Relaxed structures from a DFT study of CH3CH(CH3)NCHCHNC(CH3)CH3 adsorbed on Ni/Si-terminated NiSi(111)

They can include metastable forms and reference structures, such as a clean host or a free molecule. Learned potentials proposed many of the starting structures, and made any amorphous part.

A slab (C8H15N2Ni56Si64), relaxed in rev-vdW-DF2 with the first 68 atoms held:
145
Lattice="12.7812 0 0 -2.3901 12.0786 0 0 0 25" pbc="T T F"
Si 12.391 1.375 6
Si 5.402 4.395 6
Si 11.195 7.415 6
Si 4.207 10.434 6
Ni 7.761 0.351 6.214
Ni 0.773 3.371 6.214
Ni 6.566 6.391 6.214
Ni -0.422 9.41 6.214
Si 2.795 2.331 6.349
Si 8.588 5.351 6.349
Si 1.6 8.37 6.349
Si 7.393 11.39 6.349
Si 8.068 2.721 6.425
Si 1.08 5.741 6.425
Si 6.873 8.76 6.425
Si -0.115 11.78 6.425
Ni 10.09 1.681 6.56
Ni 3.102 4.701 6.56
Ni 8.895 7.721 6.56
Ni 1.907 10.74 6.56
Si 5.46 0.657 6.774
Si 11.253 3.677 6.774
Si 4.265 6.697 6.774
Si 10.058 9.716 6.774
Ni 4.741 2.824 7.511
Ni 10.534 5.844 7.511
Ni 3.546 8.863 7.511
Ni 9.339 11.883 7.511
Ni 1.213 1.257 7.78
Ni 7.007 4.277 7.78
Ni 0.018 7.296 7.78
Ni 5.811 10.316 7.78
Si 7.483 0.404 8.517
Si 0.494 3.424 8.517
Si 6.288 6.443 8.517
Si -0.701 9.463 8.517
Ni 8.646 2.4 8.731
Ni 1.658 5.42 8.731
Ni 7.451 8.439 8.731
Ni 0.463 11.459 8.731
Si 10.668 1.36 8.866
Si 3.16 1.75 8.942
Si 3.68 4.379 8.866
Si 8.953 4.77 8.942
Si 9.473 7.399 8.866
Si 1.965 7.789 8.942
Si 2.485 10.419 8.866
Si 7.758 10.809 8.942
Ni 5.182 0.71 9.077
Ni 10.975 3.73 9.077
Ni 3.987 6.749 9.077
Ni 9.78 9.769 9.077
Si 6.345 2.706 9.291
Si -0.643 5.725 9.291
Si 5.15 8.745 9.291
Si -1.838 11.765 9.291
Ni -0.167 1.853 10.028
Ni 5.627 4.873 10.028
Ni -1.362 7.892 10.028
Ni 4.432 10.912 10.028
Ni 9.087 0.286 10.296
Ni 2.099 3.305 10.296
Ni 7.892 6.325 10.296
Ni 0.903 9.345 10.296
Si 8.368 2.453 11.033
Si 1.38 5.472 11.033
Si 7.173 8.492 11.033
Si 0.185 11.512 11.033
Ni 3.744 1.433 11.226
Ni 9.524 4.443 11.216
Ni 2.534 7.456 11.221
Ni 8.324 10.499 11.258
Si 5.766 0.369 11.42
Si 11.032 0.782 11.43
Si 11.539 3.402 11.408
Si 4.553 6.403 11.412
Si 10.337 9.416 11.418
Si 4.047 3.801 11.471
Si 9.83 6.799 11.479
Si 2.839 9.823 11.484
Ni 6.065 2.741 11.579
Ni -0.914 5.757 11.59
Ni 4.855 8.772 11.566
Ni -2.124 11.791 11.575
Si 1.459 1.713 11.76
Si 7.238 4.748 11.799
Si 0.251 7.774 11.771
Si 6.03 10.772 11.772
Ni -0.497 9.951 12.53
Ni 7.698 0.896 12.604
Ni 6.488 6.936 12.553
Ni 0.595 3.94 12.699
Ni 9.952 2.324 12.81
Ni 2.945 5.369 12.846
Ni 8.742 8.365 12.845
Ni 1.763 11.378 12.836
Ni 11.534 0.412 13.636
Si 3.442 1.322 13.631
Si 9.218 4.381 13.603
Si 2.206 7.431 13.625
Si 7.98 10.426 13.642
Ni 4.545 3.473 13.697
Ni 10.353 6.495 13.69
Ni 3.329 9.529 13.723
Ni 1.068 1.562 13.934
Ni -0.134 7.755 13.95
Si 5.268 8.414 13.93
Si 6.509 2.393 13.951
Ni 6.852 4.665 13.991
Si 4.9 5.866 14.008
Si 10.678 8.887 14.03
Ni 5.664 10.701 13.96
Si -1.721 11.373 13.954
Si 3.704 11.9 13.989
Si 11.834 2.671 14.078
Si 2.352 3.463 14.063
Si -0.366 5.523 14.107
Si 8.125 6.555 14.229
Si 9.356 0.636 14.259
Si 1.109 9.625 14.264
N 11.484 3.467 15.652
C -0.536 4.74 15.931
N 9.284 0.952 16.001
H 6.084 11.12 16.111
H 1.359 3.654 16.206
H 10.449 5.94 16.365
C 10.51 3.123 16.562
C 9.612 2.09 16.707
C 0.762 4.449 16.683
H -0.783 6.731 16.71
H 1.38 5.357 16.762
C 11.463 5.77 16.758
C 6.351 11.918 16.841
H 6.721 0.647 16.888
H 8.319 11.057 17.168
H 10.427 3.827 17.388
C 7.454 0.201 17.577
H 9.054 2.183 17.642
H 0.531 4.094 17.703
H 11.399 5.485 17.822
C 7.439 11.36 17.755
H 4.623 11.366 18.001
H 7.062 10.481 18.299
H 7.627 0.901 18.408
H 10.15 0.033 18.492

A slab (C8H15N2Ni56Si64), relaxed in rev-vdW-DF2 with the first 68 atoms held:
145
Lattice="12.7812 0 0 -2.3901 12.0786 0 0 0 25" pbc="T T F"
Si 12.391 1.375 6
Si 5.402 4.395 6
Si 11.195 7.415 6
Si 4.207 10.434 6
Ni 7.761 0.351 6.214
Ni 0.773 3.371 6.214
Ni 6.566 6.391 6.214
Ni -0.422 9.41 6.214
Si 2.795 2.331 6.349
Si 8.588 5.351 6.349
Si 1.6 8.37 6.349
Si 7.393 11.39 6.349
Si 8.068 2.721 6.425
Si 1.08 5.741 6.425
Si 6.873 8.76 6.425
Si -0.115 11.78 6.425
Ni 10.09 1.681 6.56
Ni 3.102 4.701 6.56
Ni 8.895 7.721 6.56
Ni 1.907 10.74 6.56
Si 5.46 0.657 6.774
Si 11.253 3.677 6.774
Si 4.265 6.697 6.774
Si 10.058 9.716 6.774
Ni 4.741 2.824 7.511
Ni 10.534 5.844 7.511
Ni 3.546 8.863 7.511
Ni 9.339 11.883 7.511
Ni 1.213 1.257 7.78
Ni 7.007 4.277 7.78
Ni 0.018 7.296 7.78
Ni 5.811 10.316 7.78
Si 7.483 0.404 8.517
Si 0.494 3.424 8.517
Si 6.288 6.443 8.517
Si -0.701 9.463 8.517
Ni 8.646 2.4 8.731
Ni 1.658 5.42 8.731
Ni 7.451 8.439 8.731
Ni 0.463 11.459 8.731
Si 10.668 1.36 8.866
Si 3.16 1.75 8.942
Si 3.68 4.379 8.866
Si 8.953 4.77 8.942
Si 9.473 7.399 8.866
Si 1.965 7.789 8.942
Si 2.485 10.419 8.866
Si 7.758 10.809 8.942
Ni 5.182 0.71 9.077
Ni 10.975 3.73 9.077
Ni 3.987 6.749 9.077
Ni 9.78 9.769 9.077
Si 6.345 2.706 9.291
Si -0.643 5.725 9.291
Si 5.15 8.745 9.291
Si -1.838 11.765 9.291
Ni -0.167 1.853 10.028
Ni 5.627 4.873 10.028
Ni -1.362 7.892 10.028
Ni 4.432 10.912 10.028
Ni 9.087 0.286 10.296
Ni 2.099 3.305 10.296
Ni 7.892 6.325 10.296
Ni 0.903 9.345 10.296
Si 8.368 2.453 11.033
Si 1.38 5.472 11.033
Si 7.173 8.492 11.033
Si 0.185 11.512 11.033
Ni 2.516 7.457 11.225
Ni 8.32 10.478 11.22
Ni 3.745 1.445 11.255
Si 5.738 0.36 11.407
Si 11.026 0.748 11.445
Si 11.492 3.376 11.418
Ni 9.517 4.478 11.357
Si 4.507 6.384 11.427
Si 10.321 9.4 11.419
Si 4.022 3.813 11.492
Si 9.875 6.794 11.519
Si 2.832 9.828 11.489
Ni 6.037 2.744 11.599
Ni -0.885 5.735 11.628
Ni 4.848 8.771 11.57
Ni -2.128 11.781 11.578
Si 1.48 1.667 11.708
Si 7.209 4.733 11.771
Si 0.229 7.799 11.756
Si 6.038 10.767 11.795
Ni 7.67 0.861 12.518
Ni 0.677 3.83 12.499
Ni 6.458 6.908 12.501
Ni -0.525 9.956 12.533
Ni 9.901 2.248 12.816
Ni 2.855 5.345 12.926
Ni 8.739 8.319 12.856
Ni 1.765 11.385 12.854
Si 2.199 7.466 13.604
Si 7.978 10.367 13.628
Ni 11.457 0.375 13.684
Si 3.354 1.311 13.66
Ni 4.433 3.447 13.744
Ni 3.306 9.518 13.738
Si 0.24 5.652 13.821
Ni 10.413 6.276 13.772
Ni 1.013 1.477 13.855
Si 11.866 2.663 13.903
Si 9.164 4.117 13.885
Ni -0.154 7.81 13.934
Si 5.221 8.343 13.941
Si 6.374 2.285 13.951
Ni 6.835 4.552 13.986
Si 4.902 5.826 14.045
Si 8.107 6.445 14.002
Si 10.644 8.827 14.047
Ni 5.641 10.624 13.992
Si -1.816 11.311 13.973
Si 3.728 11.876 14.028
Si 9.252 0.481 14.248
Si 2.189 3.458 14.178
Si 1.076 9.67 14.269
N 10.356 4.705 15.231
C 11.589 3.884 15.393
C 0.093 4.749 15.543
N 1.333 3.972 15.788
H 8.747 5.565 16.211
H 11.471 3.227 16.276
H -0.005 5.5 16.339
H 3.817 3.315 16.398
C 9.695 5.093 16.528
H 10.793 6.968 16.686
H 8.772 3.13 16.77
C 1.786 3.752 16.998
H 2.935 1.961 17.122
C 3.09 3.056 17.185
C 10.456 6.144 17.333
C 9.306 3.88 17.375
H 10.171 3.391 17.849
H 11.327 5.721 17.856
H -0.069 4.016 18.081
H 9.789 6.561 18.103
H 3.516 3.279 18.172
C 1.012 4.145 18.216
H 8.634 4.206 18.183
H 1.193 5.207 18.459
H 1.34 3.551 19.079

A slab (C8H15N2Ni56Si64), relaxed in rev-vdW-DF2 with the first 68 atoms held:
145
Lattice="12.7812 0 0 -2.3901 12.0786 0 0 0 25" pbc="T T F"
Si 12.391 1.375 6
Si 5.402 4.395 6
Si 11.195 7.415 6
Si 4.207 10.434 6
Ni 7.761 0.351 6.214
Ni 0.773 3.371 6.214
Ni 6.566 6.391 6.214
Ni -0.422 9.41 6.214
Si 2.795 2.331 6.349
Si 8.588 5.351 6.349
Si 1.6 8.37 6.349
Si 7.393 11.39 6.349
Si 8.068 2.721 6.425
Si 1.08 5.741 6.425
Si 6.873 8.76 6.425
Si -0.115 11.78 6.425
Ni 10.09 1.681 6.56
Ni 3.102 4.701 6.56
Ni 8.895 7.721 6.56
Ni 1.907 10.74 6.56
Si 5.46 0.657 6.774
Si 11.253 3.677 6.774
Si 4.265 6.697 6.774
Si 10.058 9.716 6.774
Ni 4.741 2.824 7.511
Ni 10.534 5.844 7.511
Ni 3.546 8.863 7.511
Ni 9.339 11.883 7.511
Ni 1.213 1.257 7.78
Ni 7.007 4.277 7.78
Ni 0.018 7.296 7.78
Ni 5.811 10.316 7.78
Si 7.483 0.404 8.517
Si 0.494 3.424 8.517
Si 6.288 6.443 8.517
Si -0.701 9.463 8.517
Ni 8.646 2.4 8.731
Ni 1.658 5.42 8.731
Ni 7.451 8.439 8.731
Ni 0.463 11.459 8.731
Si 10.668 1.36 8.866
Si 3.16 1.75 8.942
Si 3.68 4.379 8.866
Si 8.953 4.77 8.942
Si 9.473 7.399 8.866
Si 1.965 7.789 8.942
Si 2.485 10.419 8.866
Si 7.758 10.809 8.942
Ni 5.182 0.71 9.077
Ni 10.975 3.73 9.077
Ni 3.987 6.749 9.077
Ni 9.78 9.769 9.077
Si 6.345 2.706 9.291
Si -0.643 5.725 9.291
Si 5.15 8.745 9.291
Si -1.838 11.765 9.291
Ni -0.167 1.853 10.028
Ni 5.627 4.873 10.028
Ni -1.362 7.892 10.028
Ni 4.432 10.912 10.028
Ni 9.087 0.286 10.296
Ni 2.099 3.305 10.296
Ni 7.892 6.325 10.296
Ni 0.903 9.345 10.296
Si 8.368 2.453 11.033
Si 1.38 5.472 11.033
Si 7.173 8.492 11.033
Si 0.185 11.512 11.033
Ni 3.733 1.416 11.223
Ni 8.344 10.498 11.173
Ni 9.508 4.463 11.265
Ni 2.54 7.478 11.258
Si 5.753 0.369 11.398
Si 11.523 3.394 11.42
Si 4.545 6.409 11.414
Si 10.35 9.433 11.404
Si 11.018 0.801 11.483
Si 4.04 3.778 11.471
Si 9.817 6.83 11.487
Si 2.858 9.82 11.465
Ni 6.064 2.729 11.587
Ni -0.949 5.774 11.585
Ni 4.902 8.788 11.63
Ni -2.133 11.813 11.574
Si 6.049 10.782 11.747
Si 1.446 1.726 11.791
Si 7.222 4.746 11.771
Si 0.238 7.77 11.787
Ni 0.686 3.907 12.534
Ni 7.69 0.895 12.6
Ni 6.463 6.932 12.583
Ni -0.499 9.952 12.551
Ni 2.912 5.304 12.821
Ni 8.724 8.41 12.819
Ni 9.929 2.378 12.886
Ni 1.758 11.343 12.853
Si 8.089 10.526 13.486
Si 3.405 1.333 13.623
Si 2.163 7.332 13.637
Ni 11.503 0.514 13.726
Ni 4.503 3.437 13.71
Si 9.13 4.448 13.673
Ni 10.23 6.522 13.742
Ni 3.328 9.422 13.702
Ni 6.817 4.625 13.936
Si -0.624 5.357 13.948
Si 4.848 5.79 13.945
Ni 5.68 10.656 13.938
Si -1.758 11.41 13.949
Si 3.708 11.84 13.908
Ni 1.046 1.609 13.984
Si 6.452 2.345 13.974
Si 11.904 2.866 14.022
Ni -0.178 7.631 13.976
Si 10.677 8.884 13.995
Si 2.288 3.512 14.231
Si 5.157 8.186 14.208
Si 1.108 9.526 14.237
Si 9.287 0.612 14.283
Si 7.983 6.725 14.308
N 6.272 8.525 15.631
C 6.641 9.877 15.647
H 7.715 10.081 15.777
N 8.817 0.229 15.945
C 5.812 11.018 15.946
C 7.286 7.506 16.033
H 9.11 8.752 16.269
H 5.666 6.074 16.435
H 10.225 2.554 16.506
H 8.463 2.858 16.479
H 4.896 10.888 16.541
C 8.448 8.084 16.841
C 6.585 6.455 16.902
C 9.279 2.384 17.047
H 7.249 5.595 17.081
C 9.025 0.895 17.241
H 9.076 7.253 17.195
H 11.109 0.331 17.474
H 8.074 8.63 17.727
H 8.081 0.77 17.811
H 6.311 6.904 17.872
C 10.159 0.223 18.021
H 9.361 2.883 18.024
H 7.571 11.229 18.166
H 10.273 0.683 19.014

A slab (C8H15N2Ni56Si64), relaxed in rev-vdW-DF2 with the first 68 atoms held:
145
Lattice="12.7812 0 0 -2.3901 12.0786 0 0 0 25" pbc="T T F"
Si 12.391 1.375 6
Si 5.402 4.395 6
Si 11.195 7.415 6
Si 4.207 10.434 6
Ni 7.761 0.351 6.214
Ni 0.773 3.371 6.214
Ni 6.566 6.391 6.214
Ni -0.422 9.41 6.214
Si 2.795 2.331 6.349
Si 8.588 5.351 6.349
Si 1.6 8.37 6.349
Si 7.393 11.39 6.349
Si 8.068 2.721 6.425
Si 1.08 5.741 6.425
Si 6.873 8.76 6.425
Si -0.115 11.78 6.425
Ni 10.09 1.681 6.56
Ni 3.102 4.701 6.56
Ni 8.895 7.721 6.56
Ni 1.907 10.74 6.56
Si 5.46 0.657 6.774
Si 11.253 3.677 6.774
Si 4.265 6.697 6.774
Si 10.058 9.716 6.774
Ni 4.741 2.824 7.511
Ni 10.534 5.844 7.511
Ni 3.546 8.863 7.511
Ni 9.339 11.883 7.511
Ni 1.213 1.257 7.78
Ni 7.007 4.277 7.78
Ni 0.018 7.296 7.78
Ni 5.811 10.316 7.78
Si 7.483 0.404 8.517
Si 0.494 3.424 8.517
Si 6.288 6.443 8.517
Si -0.701 9.463 8.517
Ni 8.646 2.4 8.731
Ni 1.658 5.42 8.731
Ni 7.451 8.439 8.731
Ni 0.463 11.459 8.731
Si 10.668 1.36 8.866
Si 3.16 1.75 8.942
Si 3.68 4.379 8.866
Si 8.953 4.77 8.942
Si 9.473 7.399 8.866
Si 1.965 7.789 8.942
Si 2.485 10.419 8.866
Si 7.758 10.809 8.942
Ni 5.182 0.71 9.077
Ni 10.975 3.73 9.077
Ni 3.987 6.749 9.077
Ni 9.78 9.769 9.077
Si 6.345 2.706 9.291
Si -0.643 5.725 9.291
Si 5.15 8.745 9.291
Si -1.838 11.765 9.291
Ni -0.167 1.853 10.028
Ni 5.627 4.873 10.028
Ni -1.362 7.892 10.028
Ni 4.432 10.912 10.028
Ni 9.087 0.286 10.296
Ni 2.099 3.305 10.296
Ni 7.892 6.325 10.296
Ni 0.903 9.345 10.296
Si 8.368 2.453 11.033
Si 1.38 5.472 11.033
Si 7.173 8.492 11.033
Si 0.185 11.512 11.033
Ni 3.73 1.44 11.243
Ni 2.524 7.459 11.226
Ni 8.325 10.48 11.229
Ni 9.508 4.477 11.308
Si 5.723 0.347 11.416
Si 11.514 3.381 11.44
Si 4.537 6.399 11.405
Si 9.845 6.823 11.419
Si 10.345 9.424 11.404
Si 11.018 0.772 11.463
Si 4.039 3.803 11.456
Si 2.829 9.826 11.492
Ni 6.046 2.729 11.578
Ni -0.925 5.732 11.561
Ni 4.851 8.772 11.57
Ni -2.136 11.791 11.564
Si 1.453 1.7 11.75
Si 7.215 4.722 11.775
Si 0.239 7.758 11.799
Si 6.039 10.765 11.783
Ni 7.668 0.867 12.5
Ni 6.483 6.912 12.511
Ni -0.497 9.939 12.539
Ni 0.641 3.914 12.669
Ni 9.924 2.322 12.847
Ni 2.959 5.352 12.834
Ni 8.751 8.357 12.816
Ni 1.754 11.388 12.868
Si 3.366 1.366 13.634
Ni 10.339 6.49 13.599
Si 2.212 7.395 13.636
Si 7.999 10.367 13.64
Ni 11.482 0.395 13.694
Ni 4.49 3.45 13.673
Ni 3.31 9.505 13.72
Ni 1.034 1.547 13.913
Si 6.433 2.308 13.942
Si 5.223 8.344 13.937
Si -1.751 11.368 13.939
Si 11.87 2.684 14.012
Si 9.239 4.248 14.022
Ni 6.838 4.566 13.971
Si -0.492 5.439 13.975
Si 4.919 5.831 13.998
Si 8.127 6.444 14.037
Ni -0.146 7.688 14.007
Si 10.681 8.865 14.012
Ni 5.64 10.626 13.977
Si 3.722 11.882 14.034
Si 9.262 0.456 14.14
Si 2.261 3.586 14.25
Si 1.099 9.585 14.252
N 11.614 3.94 15.414
C 10.135 4.109 15.798
H 4.188 3.676 15.98
N 2.115 3.775 16.003
H 9.825 1.945 16.066
H 10.432 6.241 16.238
C 9.632 2.898 16.583
C -0.346 3.907 16.584
H 8.544 2.99 16.727
C 9.924 5.359 16.655
H 8.846 5.584 16.706
C 3.404 3.741 16.76
C 0.993 3.85 16.796
H 3.553 5.908 16.849
H 3.378 1.584 17.008
H 11.864 3.984 17.505
C 3.643 5.042 17.523
C 3.529 2.486 17.62
H 10.099 2.828 17.579
H 10.27 5.214 17.691
H 1.228 3.875 17.862
H 4.658 5.041 17.948
H 4.535 2.439 18.064
H 2.929 5.175 18.35
H 2.798 2.47 18.443
